Relaxed structures: In0.25Ga0.75As/In0.125Al0.875P on GaAs(001)

Each layer is strained to the substrate's lattice, and an alloy is one quasirandom cell.

A superlattice of the two layers (Al20As24Ga17In11P24), relaxed in r2SCAN:
96
Lattice="7.9917 0 0 0 7.9917 0 0 0 33.6988" pbc="T T T"
Ga 7.969 4.013 0.715
Ga 4.021 7.971 0.738
In 7.965 7.969 0.716
Ga 4.01 4.009 0.776
As 1.977 4.023 2.09
As 6.004 3.989 2.223
As 2.088 7.968 2.159
As 5.908 0.008 2.294
In 2.003 2.019 3.704
Ga 5.98 2.013 3.709
Ga 5.981 5.98 3.669
In 2.005 5.975 3.754
As 4.084 2.008 5.239
As 7.897 1.997 5.224
As 4.119 5.982 5.22
As 7.865 5.994 5.205
Ga 4.047 4.008 6.622
Ga 7.932 4.008 6.622
Ga 4.05 7.978 6.623
Ga 7.935 7.978 6.622
As 2.005 4.081 7.947
As 1.996 7.903 7.962
As 5.994 0.002 8.102
As 5.978 3.993 8.088
In 2.016 2.005 9.492
Ga 5.98 2.008 9.494
Ga 2.014 5.982 9.471
Ga 5.983 5.984 9.489
As 7.983 5.914 10.865
As 4.014 6.004 10.932
As 4.108 1.982 11.022
As 7.883 2.083 10.956
Ga 4.047 4.011 12.364
Ga 7.925 4.019 12.396
Ga 4.064 7.971 12.417
In 7.929 7.971 12.434
As 2.007 3.984 13.665
As 2.103 0.015 13.806
As 5.959 4.021 13.902
As 5.895 7.976 14.041
In 2.04 5.949 15.323
In 2.041 2.049 15.373
Ga 5.943 2.042 15.385
Ga 5.94 5.956 15.414
As 7.899 2.108 16.83
As 7.926 5.886 16.799
As 4.048 5.976 16.945
As 4.083 2.019 16.974
Al 7.978 4.016 18.332
Al 4.006 7.977 18.342
In 7.989 7.977 18.302
Al 4.006 4.014 18.374
P 2.089 0.004 19.746
P 1.988 3.997 19.68
P 6.003 4.102 19.653
P 5.905 7.891 19.717
Al 2.009 2.01 21.045
Al 2.01 5.985 21.041
In 5.985 2.013 21.076
Al 5.984 5.984 21.081
P 0.011 5.996 22.374
P 3.986 5.983 22.392
P 0.108 1.997 22.455
P 3.889 2.006 22.474
Al 0.022 4.011 23.722
Al 3.978 4.01 23.725
Al 0.02 7.978 23.724
Al 3.977 7.976 23.729
P 5.997 0.001 25.025
P 2.009 4.006 25.038
P 5.986 3.995 25.008
P 1.996 7.983 25.056
Al 2.011 2.009 26.345
Al 5.983 2.008 26.341
Al 2.01 5.985 26.338
Al 5.982 5.984 26.335
P 0.004 2.089 27.621
P 0.013 5.902 27.593
P 3.994 1.987 27.687
P 3.982 6.004 27.659
Al 0.027 4.011 29.005
Al 3.979 4.011 28.968
In 0.03 7.976 29.032
Al 3.975 7.975 29.018
P 5.978 4.097 30.232
P 2.029 3.997 30.352
P 5.891 7.891 30.374
P 2.109 0 30.491
Al 2.043 2.038 31.744
In 5.957 2.041 31.694
Al 5.959 5.949 31.697
Al 2.039 5.954 31.742
P 0.081 2.097 33.05
P 7.971 5.89 32.963
P 4.024 5.965 33.098
P 3.925 2.016 33.184
